Relaxed structures: Fr2PtH2

Films of Fr2PtH2 with (100) faces were cut to different thicknesses. Each has the bulk's composition, and bare surfaces. Indices refer to the conventional cell of the ordered crystal (I4/mmm). The in-plane lattice was held at the bulk's, and all atoms relaxed.

Fr2PtH2 (I4/mmm), relaxed in r2SCAN:
{"group": "I4/mmm", "cell": {"a": 4.519, "c": 13.615}, "sites": [["Fr", "4e", 0, 0, 0.3626], ["H", "4e", 0, 0, 0.1222], ["Pt", "2a", 0, 0, 0]]}

The (100) surface of Fr2PtH2 (I4/mmm), 4.4 Å film, relaxed in r2SCAN:
10
Lattice="13.6412 0 0 0 4.517 0 0 0 15.2033" pbc="T T F"
Fr 2.144 2.259 6.041
Fr 11.497 2.259 6.041
H 5.165 2.259 7.483
H 8.477 2.259 7.483
Pt 0 0 7.608
Pt 6.821 2.259 7.595
H 1.656 0 7.72
H 11.985 0 7.72
Fr 4.676 0 9.162
Fr 8.965 0 9.162

The (100) surface of Fr2PtH2 (I4/mmm), 4.4 Å film, relaxed in PBEsol:
10
Lattice="13.3931 0 0 0 4.4063 0 0 0 15.2033" pbc="T T F"
Fr 2.091 2.203 6.054
Fr 11.302 2.203 6.054
H 5.04 2.203 7.454
H 8.353 2.203 7.454
Pt 0 0 7.617
Pt 6.697 2.203 7.586
H 1.657 0 7.749
H 11.736 0 7.749
Fr 4.605 0 9.149
Fr 8.788 0 9.149

The (100) surface of Fr2PtH2 (I4/mmm), 6.6 Å film, relaxed in r2SCAN:
15
Lattice="13.6412 0 0 0 4.517 0 0 0 17.4066" pbc="T T F"
Fr 2.229 2.259 6.529
Fr 11.412 2.259 6.529
H 5.157 2.259 6.619
H 8.484 2.259 6.619
Pt 6.821 2.259 6.685
Pt 0 0 8.703
H 1.66 0 8.703
Fr 5.008 0 8.703
Fr 8.633 0 8.703
H 11.981 0 8.703
Pt 6.821 2.259 10.721
H 5.157 2.259 10.787
H 8.484 2.259 10.787
Fr 2.229 2.259 10.878
Fr 11.412 2.259 10.878

The (100) surface of Fr2PtH2 (I4/mmm), 6.6 Å film, relaxed in PBEsol:
15
Lattice="13.3931 0 0 0 4.4063 0 0 0 17.4066" pbc="T T F"
Fr 2.158 2.203 6.591
Fr 11.235 2.203 6.591
H 5.035 2.203 6.744
H 8.358 2.203 6.744
Pt 6.697 2.203 6.867
Pt 0 0 8.703
H 1.661 0 8.703
Fr 4.863 0 8.703
Fr 8.531 0 8.703
H 11.732 0 8.703
Pt 6.697 2.203 10.539
H 5.035 2.203 10.663
H 8.358 2.203 10.663
Fr 2.158 2.203 10.815
Fr 11.235 2.203 10.815

The (100) surface of Fr2PtH2 (I4/mmm), 8.8 Å film, relaxed in r2SCAN:
20
Lattice="13.6412 0 0 0 4.517 0 0 0 19.6098" pbc="T T F"
Fr 2.286 2.259 6.152
Fr 11.355 2.259 6.152
H 5.157 2.259 7.155
Pt 6.821 2.259 7.215
H 8.484 2.259 7.155
Pt 0 0 7.865
H 1.659 0 7.931
H 11.982 0 7.931
Fr 4.991 0 9.107
Fr 8.65 0 9.107
Fr 1.829 2.259 10.502
Fr 11.812 2.259 10.502
H 5.162 2.259 11.679
Pt 6.821 2.259 11.745
H 8.479 2.259 11.679
Pt 0 0 12.395
H 1.663 0 12.455
H 11.978 0 12.455
Fr 4.534 0 13.457
Fr 9.107 0 13.457

The (100) surface of Fr2PtH2 (I4/mmm), 8.8 Å film, relaxed in PBEsol:
20
Lattice="13.3931 0 0 0 4.4063 0 0 0 19.6098" pbc="T T F"
Fr 2.2 2.203 6.24
Fr 11.193 2.203 6.24
H 5.033 2.203 7.14
H 8.36 2.203 7.14
Pt 6.697 2.203 7.223
Pt 0 0 7.956
H 1.66 0 8.029
H 11.733 0 8.029
Fr 4.895 0 9.08
Fr 8.498 0 9.08
Fr 1.801 2.203 10.529
Fr 11.592 2.203 10.529
H 5.036 2.203 11.58
H 8.357 2.203 11.58
Pt 6.697 2.203 11.653
Pt 0 0 12.386
H 1.664 0 12.469
H 11.729 0 12.469
Fr 4.496 0 13.37
Fr 8.897 0 13.37
